Relaxed structures: amorphous SiO2/HfO2 with an oxide layer of 50% Bi and 50% Ti

Each slab has the added oxide between SiO2 below and HfO2 above. Learned potentials melted, quenched and relaxed it. DFT then relaxed only its middle, for up to 12 steps.

A slab (Bi4Hf24O110Si24Ti4), relaxed in r2SCAN:
166
Lattice="10.5 0 0 0 10.5 0 0 0 29" pbc="T T F"
O 7.79 6.24 5.07
O 4.939 6.402 5.122
O 10.41 6.859 5.06
O 6.233 4.165 5.295
O 9.533 4.225 5.4
O 2.525 7.428 5.445
O 0.733 9.463 5.431
O 2.498 0.951 5.61
Si 6.339 5.727 5.625
O 10.414 1.648 5.717
O 7.831 2.153 5.692
Si 9.263 5.832 5.653
Si 0.988 7.881 5.78
O 5.089 1.95 5.854
Si 1.001 0.464 6.058
Si 9.294 2.764 6.126
Si 6.422 2.822 6.163
Si 3.802 6.824 6.237
Si 3.625 1.691 6.522
O 2.949 3.075 7.008
O 6.349 5.993 7.232
O 4.55 7.909 7.202
O 3.467 5.588 7.27
O 9.305 6.053 7.277
O 0.857 7.606 7.383
O 1.061 4.887 7.62
O 0.977 0.293 7.664
O 9.174 3.035 7.75
O 6.599 3.22 7.75
O 7.126 8.416 7.707
O 3.947 0.714 7.755
Si 2.572 4.368 7.883
Si 5.906 7.375 7.937
Si 0.24 6.236 8.013
O 9.079 9.995 8.395
O 6.504 0.295 8.5
Si 7.905 3.385 8.727
Si 7.565 9.588 8.726
Si 0.063 10.358 8.918
Si 4.991 0.691 9.027
O 2.747 3.998 9.433
O 5.601 7.112 9.489
O 8.211 4.732 9.593
O 0.243 6.389 9.592
O 0.831 9.226 9.782
O 7.933 2.291 9.947
O 10.188 1.025 9.972
O 5.024 2.027 9.99
O 4.483 9.956 9.952
O 7.433 8.889 10.177
Si 6.464 7.708 10.707
Si 8.906 1.434 10.887
O 6.241 4.356 10.857
Si 2.43 3.799 11.008
Si 5.308 3.126 11.21
Si 7.794 5.038 11.241
Si 0.306 6.071 11.168
O 1.725 2.371 11.346
Si 1.215 8.968 11.338
O 7.373 6.63 11.416
O 1.598 5.105 11.511
Si 4.254 9.406 11.458
O 7.876 0.41 11.597
O 2.805 8.725 11.553
O 3.875 3.726 11.743
O 9.494 5.313 11.657
O 0.519 7.574 11.847
O 5.414 8.294 11.796
O 0.842 10.338 12.136
O 9.771 2.051 12.15
Si 0.816 1.464 12.359
O 4.582 0.067 12.522
O 6.005 2.365 12.485
Ti 6.376 0.635 12.662
O 7.586 4.641 12.93
O 1.211 1.699 13.893
Bi 7.943 6.779 14.203
O 7.004 0.352 14.261
Bi 8.717 3.4 14.253
Bi 3.489 5.852 14.502
O 1.638 5.08 14.746
O 9.298 5.389 15.054
Bi 2.804 1.288 15.184
O 2.895 9.72 15.218
O 4.384 4.278 15.476
O 6.266 6.211 15.482
O 7.11 3.407 15.612
O 8.154 8.157 15.927
O 5.636 8.837 16.109
Hf 7.471 10.209 16.084
O 10.363 3.186 16.172
O 9.256 0.506 16.348
Ti 6.008 4.54 16.331
Hf 0.465 5.001 16.317
O 3.019 6.788 16.46
Hf 3.745 8.778 16.702
O 1.639 1.222 16.991
O 6.549 1.137 17.13
Hf 6.781 7.47 17.347
Hf 10.155 1.727 17.531
O 7.333 5.465 17.605
O 10.021 6.005 17.812
O 4.211 10.416 17.779
O 1.847 4.611 17.931
O 4.96 4.503 18.099
O 7.279 9.387 18.082
O 4.891 7.384 18.172
O 1.999 9.233 18.203
Hf 3.473 5.944 18.315
O 9.043 3.397 18.43
Hf 5.899 0.441 18.784
Hf 2.622 0.698 18.786
Ti 8.7 5.49 18.837
O 9.056 0.854 19.222
O 8.132 7.277 19.205
O 4.17 1.888 19.314
O 1.095 2.075 19.323
O 2.286 6.922 19.602
O 6.599 2.044 19.812
Hf 1.459 3.929 19.81
Hf 8.528 9.19 19.769
Hf 5.226 3.557 19.863
Ti 1.735 8.605 19.927
Hf 8.445 2.589 20.083
O 3.391 4.581 20.25
O 10.494 9.331 20.241
O 7.067 4.472 20.282
O 10.213 4.68 20.342
O 3.008 9.967 20.365
O 6.856 10.002 20.429
O 1.605 3.399 22
O 5.103 3.398 22
O 8.604 3.398 22.002
O 1.602 8.648 22.002
O 5.105 8.649 22.004
O 8.604 8.649 22.004
O 1.605 0.674 22.196
O 5.107 0.673 22.196
O 8.604 0.672 22.201
O 1.608 5.924 22.194
O 5.104 5.923 22.197
O 8.605 5.922 22.2
Hf 3.355 4.809 22.485
Hf 6.853 4.81 22.485
Hf 10.356 4.81 22.485
Hf 3.355 10.06 22.485
Hf 6.854 10.059 22.49
Hf 10.355 10.059 22.488
Hf 1.606 2.146 23.583
Hf 5.106 2.144 23.584
Hf 8.605 2.145 23.585
Hf 1.607 7.394 23.584
Hf 5.104 7.394 23.586
Hf 8.606 7.394 23.586
O 3.356 0.997 24.01
O 6.854 0.997 24.015
O 10.356 0.997 24.011
O 3.355 3.438 23.957
O 6.851 3.436 23.956
O 10.356 3.436 23.954
O 3.356 6.247 24.012
O 6.853 6.248 24.01
O 10.358 6.244 24.009
O 3.351 8.688 23.955
O 6.854 8.687 23.961
O 10.355 8.684 23.958

A slab (Bi4Hf24O110Si24Ti4), relaxed in r2SCAN:
166
Lattice="10.5 0 0 0 10.5 0 0 0 29" pbc="T T F"
O 8.519 3.264 5.336
O 7.074 5.351 5.265
O 4.987 6.878 5.425
O 9.658 9.838 5.457
O 0.181 1.954 5.605
O 0.359 4.674 5.617
O 10.15 7.222 5.628
O 5.812 2.971 5.703
O 3.707 4.437 5.74
O 2.232 6.563 5.695
O 7.643 7.976 5.706
Si 7.146 3.866 5.934
Si 6.57 6.749 5.916
Si 9.993 3.36 6.028
Si 3.713 6.039 6.088
Si 9.18 8.419 6.132
Si 0.732 6.16 6.197
Si 0.029 0.477 6.256
O 3.584 1.677 6.348
Si 4.358 3.107 6.437
O 1.559 10.446 6.465
Si 2.772 0.63 7.307
O 6.54 6.491 7.504
O 9.819 3.483 7.639
O 7.267 3.893 7.558
O 9.779 0.637 7.701
O 3.912 6.239 7.692
O 0.684 6.24 7.827
O 9.44 8.628 7.751
O 3.672 9.899 7.908
O 4.418 3.445 8.007
O 2.139 1.494 8.535
Si 8.556 4.02 8.513
Si 5.299 6.483 8.516
O 8.817 5.601 8.836
Si 9.726 9.904 8.777
O 5.184 7.964 9.102
Si 10.325 6.174 9.194
Si 4.414 9.366 9.267
Si 4.676 3.91 9.502
O 5.59 10.463 9.542
O 5.478 5.316 9.595
O 8.34 10.057 9.564
O 0.554 10.149 9.679
O 8.182 3.159 9.823
Si 1.296 1.132 9.933
O 3.209 4.057 10.114
O 0.811 5.165 10.062
O 0.244 2.285 10.241
O 10.067 7.358 10.262
O 5.539 2.906 10.41
Si 6.983 10.29 10.385
O 3.332 9.077 10.466
Si 2.248 5.098 10.826
Si 7.043 2.704 10.94
O 2.974 6.515 11.017
O 7.223 1.145 11.242
O 2.245 1.017 11.279
O 6.723 9.033 11.313
Si 2.813 8.033 11.612
Bi 9.946 3.611 11.691
Si 10.263 7.489 11.925
O 1.25 8.167 12.015
O 6.563 6.57 12.111
O 7.505 3.569 12.207
O 1.869 4.361 12.217
O 9.111 8.471 12.49
O 10.167 6.08 12.744
Ti 7.274 8.101 12.737
Si 2.511 0.872 12.868
O 3.681 8.212 12.969
O 4.04 0.294 13.124
O 10.055 2.129 13.133
Bi 6.463 5.101 13.536
O 2.529 2.339 13.668
O 1.497 10.409 13.665
Si 2.272 3.981 13.76
O 6.064 9.007 13.84
Si 4.479 9.35 13.838
O 3.64 4.617 14.311
O 7.934 6.543 14.381
O 0.98 4.442 14.588
Ti 9.491 2.124 14.812
Hf 9.965 5.839 14.913
O 0.048 7.733 14.913
Ti 0.375 9.517 14.86
O 8.785 3.997 15.042
O 9.424 0.171 15.061
O 5.398 6.427 15.295
O 4.05 9.557 15.386
O 7.759 1.908 15.688
Bi 3.996 1.793 15.791
O 0.336 2.271 16.032
O 5.581 3.329 16.049
O 7.764 8.873 16.079
Hf 4.321 5.02 16.267
Hf 7.026 7.109 16.252
O 1.145 9.63 16.457
Hf 7.918 0.18 16.675
O 2.853 3.458 16.685
Hf 7.571 3.725 16.791
O 8.486 5.844 16.837
O 0.468 5.397 16.895
Ti 0.931 3.595 17.082
O 3.312 6.239 17.426
O 5.973 0.296 17.467
O 3.134 0.741 17.511
O 6.133 5.177 17.529
Bi 4.237 9.324 17.544
O 9.553 0.361 17.825
O 9.534 3.656 18.098
O 6.226 7.797 18.099
O 7.516 2.388 18.29
Hf 0.54 9.373 18.3
O 9.925 7.786 18.433
Hf 9.717 5.829 18.589
O 1.177 2.69 18.756
O 2.252 8.463 18.876
Hf 9.581 1.787 19.22
O 4.55 2.71 19.155
Hf 6.174 6.253 19.246
Hf 2.581 6.564 19.223
Hf 6.067 1.362 19.288
Hf 2.883 1.702 19.282
O 0.833 0.352 19.721
O 0.952 5.515 19.657
O 7.977 5.521 19.69
O 4.391 0.172 19.756
O 7.931 0.527 19.836
O 4.348 5.717 19.805
O 2.664 1.536 21.395
O 6.169 1.533 21.395
O 9.667 1.536 21.398
O 2.664 6.787 21.397
O 6.169 6.783 21.392
O 9.67 6.784 21.392
O 2.668 4.257 21.591
O 6.167 4.256 21.585
O 9.668 4.256 21.594
O 2.666 9.508 21.594
O 6.168 9.505 21.588
O 9.667 9.507 21.589
Hf 0.916 0.123 21.881
Hf 4.418 0.12 21.877
Hf 7.918 0.122 21.879
Hf 0.918 5.372 21.88
Hf 4.418 5.371 21.876
Hf 7.918 5.37 21.875
Hf 2.667 2.784 22.981
Hf 6.167 2.785 22.978
Hf 9.667 2.785 22.984
Hf 2.666 8.035 22.982
Hf 6.168 8.033 22.978
Hf 9.666 8.034 22.978
O 4.417 1.488 23.349
O 7.918 6.739 23.348
O 0.917 1.49 23.355
O 7.918 1.49 23.354
O 0.918 3.933 23.408
O 4.418 3.93 23.403
O 7.914 3.933 23.405
O 0.915 6.74 23.355
O 4.419 6.737 23.35
O 0.914 9.182 23.406
O 4.418 9.18 23.404
O 7.916 9.181 23.405

A slab (Bi4Hf24O110Si24Ti4), relaxed in r2SCAN:
166
Lattice="10.5 0 0 0 10.5 0 0 0 29" pbc="T T F"
O 1.726 0.815 5.173
O 8.563 4.352 5.227
O 8.873 7.211 5.306
O 9.904 9.843 5.294
O 4.494 1.259 5.372
O 7.326 1.817 5.497
O 9.898 2.016 5.531
O 2.766 3.223 5.554
Si 0.227 0.651 5.835
O 5.592 3.574 5.778
O 6.58 5.995 5.835
Si 2.967 1.622 5.865
Si 8.563 2.838 5.912
Si 8.208 5.837 5.883
Si 5.797 2.002 6.04
O 1.761 5.754 6.059
Si 9.53 8.482 6.122
Si 2.728 4.519 6.508
Si 5.654 4.928 6.644
O 0.451 7.987 6.676
O 4.114 5.325 6.769
Si 1.43 6.865 7.21
O 8.553 8.902 7.335
O 0.432 0.506 7.451
O 2.876 1.287 7.46
O 8.455 3.114 7.526
O 8.64 5.703 7.454
O 5.712 1.647 7.611
O 2.737 7.598 7.84
O 2.188 3.916 7.923
O 6.353 4.644 8.09
Si 7.969 4.474 8.3
Si 1.719 0.686 8.435
O 0.811 6.047 8.462
Si 8.082 9.222 8.833
O 6.681 10.021 8.753
Si 6.068 0.995 9.025
O 2.447 9.891 9.04
Si 1.674 4.853 9.185
O 7.505 7.728 9.193
Si 2.57 8.32 9.318
O 1.008 1.401 9.679
O 7.123 1.995 9.776
O 8.065 5.086 9.847
O 9.325 9.491 9.852
O 0.611 3.974 10.04
O 4.859 0.717 10.078
O 1.133 7.997 10.092
O 3.913 7.955 10.147
O 2.903 5.248 10.19
Si 7.72 6.636 10.327
Si 1.177 2.606 10.71
Si 10.202 8.411 10.752
O 2.785 2.725 10.88
O 9.128 7.165 11.077
O 6.296 6.794 11.192
Si 6.853 2.472 11.322
O 5.662 3.578 11.278
Ti 3.862 4.073 11.389
Si 4.929 7.738 11.398
Si 5.058 0.318 11.665
O 5.397 9.232 11.846
O 8.258 2.893 11.99
O 6.38 1.145 12.145
O 0.383 2.388 12.081
O 0.11 9.048 12.182
O 3.833 0.84 12.55
O 4.052 7.029 12.57
Si 9.501 2.363 12.92
O 3.546 3.817 13.111
O 9.31 0.839 13.448
Bi 9.641 6.246 13.814
Ti 10.062 9.705 13.787
Ti 3.514 2.071 13.913
O 9.519 3.454 14.126
Si 3.63 7.089 14.168
O 8.998 8.307 14.283
O 2.043 1.335 14.465
O 2.287 6.242 14.486
O 7.76 5.744 14.716
O 3.576 8.651 14.654
O 4.954 6.384 14.889
O 0.828 9.636 15.092
O 4.476 1.088 15.188
Bi 6.712 7.541 15.332
O 5.963 3.507 15.397
Hf 7.957 3.619 15.444
Hf 2.742 10.217 15.599
O 7.625 1.622 15.71
O 10.345 6.053 15.713
O 2.956 3.663 15.917
Ti 5.971 1.62 16.343
Hf 1.611 5.418 16.26
Bi 4.925 4.987 16.794
O 3.186 6.372 16.944
O 2.643 1.183 17.245
O 6.32 6.801 17.228
O 5.77 0.146 17.333
Si 2.551 2.807 17.262
O 8.471 3.856 17.258
Bi 0.064 8.637 17.328
O 2.309 9.042 17.315
O 1.088 3.52 17.546
O 6.064 2.831 17.991
O 0.995 6.682 18.048
O 0.514 10.428 18.428
O 3.452 3.377 18.498
Hf 3.148 7.378 18.734
O 8.475 6.504 18.773
O 7.994 10.235 18.752
O 4.304 9.027 18.897
Hf 8.025 3.241 19.07
O 4.596 6.114 19.133
Hf 2.588 10.378 19.088
Hf 6.605 6.64 19.295
Hf 6.029 10.216 19.298
O 9.522 1.946 19.512
O 4.297 1.018 19.633
Hf 0.663 3.236 19.605
O 9.937 8.404 19.596
Hf 4.994 2.841 19.704
O 9.53 4.45 19.734
Hf 10.243 6.392 19.667
Hf 9.569 10.377 19.82
O 6.763 4.642 20
O 2.047 8.558 20.043
O 1.702 1.508 20.095
O 6.779 1.663 20.093
O 1.508 5.024 20.103
O 6.736 8.441 20.119
O 0.347 3.202 21.708
O 5.597 3.203 21.714
O 0.345 6.704 21.709
O 5.595 6.705 21.714
O 0.344 10.202 21.709
O 5.593 10.203 21.715
O 2.876 3.203 21.908
O 8.124 3.204 21.911
O 2.874 6.703 21.908
O 8.122 6.706 21.912
O 2.873 10.204 21.909
O 8.122 10.204 21.912
Hf 1.762 1.454 22.192
Hf 7.011 1.454 22.2
Hf 1.763 4.952 22.193
Hf 7.012 4.954 22.198
Hf 1.76 8.453 22.193
Hf 7.009 8.455 22.201
Hf 4.348 3.202 23.298
Hf 9.6 3.203 23.296
Hf 4.345 6.702 23.298
Hf 9.598 6.704 23.296
Hf 4.344 10.203 23.299
Hf 9.598 10.203 23.296
O 0.393 1.454 23.664
O 3.2 1.454 23.721
O 5.642 1.453 23.671
O 8.453 1.454 23.724
O 0.394 4.951 23.663
O 3.201 4.953 23.722
O 5.642 4.953 23.668
O 8.454 4.956 23.724
O 0.393 8.454 23.666
O 3.2 8.453 23.72
O 5.641 8.453 23.673
O 8.453 8.455 23.725

A slab (Bi4Hf24O110Si24Ti4), relaxed in r2SCAN:
166
Lattice="10.5 0 0 0 10.5 0 0 0 29" pbc="T T F"
O 9.453 1.031 5.189
O 2.692 1.472 5.201
O 0.976 9.902 5.181
O 3.265 4.152 5.424
O 4.354 6.725 5.447
O 9.105 8.671 5.388
O 3.424 9.337 5.374
O 8.498 3.562 5.57
Si 9.963 10.041 5.7
O 0.69 3.065 5.819
Si 2.359 10.477 5.796
O 5.934 4.643 5.859
O 8.193 6.123 5.914
Si 9.647 2.476 5.984
Si 2.338 2.895 5.951
Si 4.397 5.188 6.062
Si 4.208 8.184 6.194
Si 7.524 4.675 6.299
Si 8.807 7.499 6.521
O 5.645 8.907 6.472
O 9.979 10.101 7.322
O 2.252 0.192 7.428
O 10.143 7.243 7.384
O 9.347 2.107 7.547
O 2.799 2.696 7.508
O 3.351 7.867 7.547
O 3.961 5.355 7.63
O 7.769 8.031 7.628
O 7.481 0.161 7.674
Si 6.704 9.219 7.657
O 7.533 4.379 7.885
Si 9.003 0.622 8.104
Si 2.952 1.328 8.372
Si 3.072 6.487 8.382
O 1.5 6.109 8.516
O 4.458 0.77 8.636
Si 0.227 7.001 8.881
O 5.85 9.012 8.992
Si 7.423 4.138 9.473
O 8.755 0.779 9.716
O 6.732 2.681 9.705
Si 5.047 10.186 9.733
O 2.157 1.561 9.761
O 9.83 6.034 9.794
O 3.703 6.77 9.811
O 0.678 8.233 9.862
O 6.617 5.388 10.136
O 8.831 3.824 10.227
O 1.023 3.927 10.258
Si 7.431 1.439 10.485
O 6.17 0.388 10.649
Si 10.128 4.686 10.651
O 4.013 9.365 10.677
Si 1.644 2.577 10.927
Si 3.854 7.773 11.043
O 4.501 4.651 11.473
Si 5.789 5.629 11.526
Si 0.969 8.345 11.49
O 0.418 1.999 11.823
O 5.191 7.166 11.775
O 2.452 7.696 11.872
O 1.126 9.911 11.906
O 7.769 1.651 12.041
O 2.876 2.746 11.966
O 10.22 5.009 12.213
O 10.309 7.701 12.372
Si 3.99 3.687 12.672
O 6.712 5.186 12.764
Ti 0.293 0.6 12.947
Bi 7.129 0.068 13.279
O 5.223 2.884 13.339
O 9.216 10.237 13.366
O 8.724 3.453 13.66
Si 9.771 4.657 13.723
O 3.279 4.656 13.794
Ti 6.917 3.68 13.868
O 7.587 8.085 14.437
Bi 9.73 8.115 14.393
O 1.242 0.652 14.512
O 0.591 4.156 14.533
O 9.153 5.965 14.483
O 7.225 1.455 14.876
Ti 2.198 4.45 15.23
Bi 3.484 7.615 15.177
O 6.911 4.588 15.347
Hf 7.321 6.579 15.714
O 3.596 10.09 15.692
O 2.78 2.75 15.765
O 2.087 6.204 15.794
O 5.166 6.527 15.793
Ti 2.422 0.989 15.864
Si 8.145 1.27 16.218
O 9.273 2.405 16.337
O 8.907 10.318 16.33
O 8.992 7.302 16.744
O 1.369 0.75 17.432
O 3.633 7.947 17.418
O 7.017 1.391 17.483
Bi 4.909 9.851 17.533
O 6.526 7.586 17.561
O 3.932 1.298 17.679
O 0.951 4.607 17.706
O 3.701 4.557 17.687
O 8.909 4.723 17.733
O 0.827 8.126 17.789
Hf 10.227 9.892 17.831
O 6.19 4.621 17.864
Hf 4.886 6.264 17.97
Hf 10.184 6.309 17.997
Hf 10.039 3.051 18.05
Hf 4.932 2.978 18.171
O 9.637 1.126 18.631
O 8.758 9.484 19.114
Hf 2.275 8.119 19.226
O 3.489 9.803 19.222
Hf 2.388 1.082 19.27
Hf 2.305 4.608 19.256
Hf 7.583 4.717 19.295
Hf 7.409 8.067 19.311
Hf 7.777 1.055 19.373
O 3.429 6.397 19.427
O 8.728 6.506 19.45
O 1.004 2.813 19.632
O 3.497 2.889 19.583
O 8.645 3.022 19.564
O 6.177 2.726 19.724
O 0.933 6.328 19.717
O 1.009 9.904 19.716
O 6.308 9.885 19.684
O 6.101 6.361 19.763
O 2.089 1.104 21.393
O 7.34 1.103 21.395
O 2.089 4.598 21.391
O 7.338 4.6 21.396
O 2.087 8.103 21.388
O 7.336 8.101 21.393
O 4.811 1.099 21.582
O 10.061 1.106 21.589
O 4.81 4.596 21.587
O 10.059 4.602 21.587
O 4.809 8.097 21.585
O 10.059 8.103 21.589
Hf 5.928 2.848 21.876
Hf 0.678 2.854 21.877
Hf 5.924 6.347 21.876
Hf 0.673 6.351 21.872
Hf 5.926 9.849 21.875
Hf 0.675 9.854 21.875
Hf 3.343 1.097 22.976
Hf 8.592 1.103 22.98
Hf 3.34 4.595 22.977
Hf 8.591 4.6 22.98
Hf 3.338 8.097 22.974
Hf 8.588 8.101 22.979
O 2.044 6.353 23.344
O 2.045 9.849 23.348
O 4.49 2.844 23.401
O 2.048 2.852 23.352
O 7.297 2.851 23.352
O 9.74 2.854 23.405
O 4.485 6.346 23.4
O 7.293 6.354 23.351
O 9.736 6.35 23.401
O 4.487 9.848 23.398
O 7.294 9.851 23.351
O 9.736 9.853 23.4

A slab (Bi4Hf24O110Si24Ti4), relaxed in r2SCAN:
166
Lattice="10.5 0 0 0 10.5 0 0 0 29" pbc="T T F"
O 9.097 1.572 5.011
O 8.231 4.339 5.099
O 7.171 6.848 5.101
O 8.261 9.441 5.157
O 0.413 10.182 5.4
Si 9.341 0.075 5.662
Si 8.939 3.014 5.803
O 5.529 4.785 5.771
Si 7.1 5.345 5.781
Si 7.196 8.347 5.789
O 5.653 8.899 5.806
O 3.192 10.084 5.752
O 5.599 0.946 5.985
O 2.897 3.779 6.224
O 10.487 3.394 6.314
Si 4.717 10.113 6.372
Si 1.708 10.411 6.384
O 1.726 1.472 6.822
O 7.702 2.66 6.826
Si 4.393 4.19 6.83
Si 1.526 3.075 6.888
Si 6.295 1.896 7.123
O 9.164 0.213 7.28
O 7.541 5.536 7.341
O 7.702 8.119 7.318
O 5.116 2.912 7.526
O 1.435 9.415 7.64
O 4.487 10.1 7.981
O 4.138 5.215 8.062
O 6.744 0.899 8.315
Si 7.386 6.855 8.285
O 1.603 3.578 8.421
Si 8.28 0.438 8.6
O 5.848 6.997 8.784
Si 4.615 6.095 9.317
Si 1.518 9.545 9.271
O 8.991 1.642 9.436
O 8.354 6.596 9.549
O 8.118 9.688 9.644
Si 4.422 10.35 9.573
O 0.68 0.334 9.79
O 3.323 6.922 9.829
O 0.957 8.14 9.817
O 4.4 1.409 9.945
Si 1.501 3.989 9.956
O 1.039 5.527 10.046
O 2.98 9.711 9.955
Si 10.256 1.499 10.418
Si 1.808 6.904 10.436
O 5.215 5.216 10.498
O 5.578 9.641 10.468
O 0.459 2.936 10.644
O 2.892 3.844 10.739
Si 7.115 9.386 10.905
Si 8.199 6.589 11.182
Ti 4.02 2.518 11.338
O 7.233 7.88 11.452
O 7.437 5.279 11.785
O 9.829 1.118 11.931
Si 5.883 4.8 11.912
O 9.61 6.754 11.912
O 5.597 3.211 12.039
O 1.845 7.073 12.051
O 7.557 10.309 12.166
O 2.938 1.699 12.434
Si 8.772 0.484 12.98
O 0.411 4.678 13.21
O 5.127 5.511 13.154
Ti 0.448 6.432 13.165
Bi 1.234 2.77 13.534
Bi 2.973 9.225 13.72
O 9.716 9.998 13.874
O 8.175 1.62 13.95
O 2.89 3.839 14.542
O 10.098 7.482 14.519
O 4.276 7.862 14.543
O 3.943 0.366 14.595
O 2.023 6.513 14.58
Hf 3.927 5.776 14.672
Si 10.25 8.997 15.025
Si 7.487 1.403 15.425
O 1.399 9.084 15.365
O 6.737 10.436 15.483
O 6.167 2.279 15.736
O 0.683 2.665 15.822
Bi 6.438 7.93 15.93
Ti 4.994 0.729 15.953
O 5.275 6.127 16.2
O 8.023 6.587 16.343
O 8.674 1.561 16.5
Hf 2.398 3.426 16.469
Hf 1.639 7.122 16.486
O 9.553 9.291 16.459
O 2.996 5.333 16.734
O 3.823 2.133 16.973
O 0.079 6.071 16.987
O 4.605 9.722 16.989
Si 9.025 5.967 17.411
Hf 9.919 2.628 17.571
O 8.819 4.352 17.668
O 3.122 7.545 17.791
O 1.177 3.732 18.121
Hf 4.594 6.151 18.157
O 0.834 8.159 18.228
O 0.62 0.93 18.264
O 5.96 7.851 18.261
Hf 10.16 9.68 18.319
O 6.068 0.791 18.43
O 5.462 4.251 18.444
Hf 4.745 2.354 18.795
Ti 4.756 9.613 18.826
O 8.584 6.66 18.881
O 3.621 0.558 19.182
O 8.698 2.071 19.22
O 8.511 9.548 19.431
O 3.191 5.796 19.619
Bi 7.362 4.306 19.685
Hf 2.067 7.656 19.782
Hf 7.399 0.788 19.915
Hf 1.838 1.03 19.947
O 3.183 2.856 19.896
Hf 1.78 4.366 19.946
Hf 7.258 7.812 19.867
O 3.739 8.668 19.974
O 6.145 6.158 20.32
O 0.917 9.663 20.295
O 6.139 2.485 20.399
O 0.769 6.092 20.419
O 6.122 9.55 20.368
O 0.694 2.615 20.48
O 1.99 0.826 22.043
O 7.242 0.834 22.05
O 1.992 4.33 22.044
O 7.242 4.324 22.05
O 1.992 7.828 22.048
O 7.241 7.828 22.049
O 4.714 0.83 22.239
O 9.963 0.828 22.239
O 4.714 4.327 22.243
O 9.964 4.33 22.241
O 4.715 7.828 22.244
O 9.963 7.829 22.242
Hf 0.579 2.579 22.525
Hf 5.832 2.578 22.535
Hf 0.58 6.079 22.531
Hf 5.829 6.077 22.533
Hf 0.579 9.579 22.529
Hf 5.829 9.58 22.53
Hf 3.243 0.827 23.628
Hf 8.495 0.828 23.633
Hf 3.242 4.326 23.631
Hf 8.495 4.327 23.634
Hf 3.244 7.827 23.632
Hf 8.494 7.828 23.633
O 1.948 2.579 23.998
O 7.199 2.581 24.013
O 1.948 6.079 24.006
O 7.199 6.079 24.006
O 1.949 9.582 24.003
O 7.199 9.582 24.003
O 4.39 2.576 24.057
O 9.643 2.577 24.054
O 4.39 6.077 24.057
O 9.641 6.078 24.057
O 4.389 9.578 24.054
O 9.641 9.578 24.057
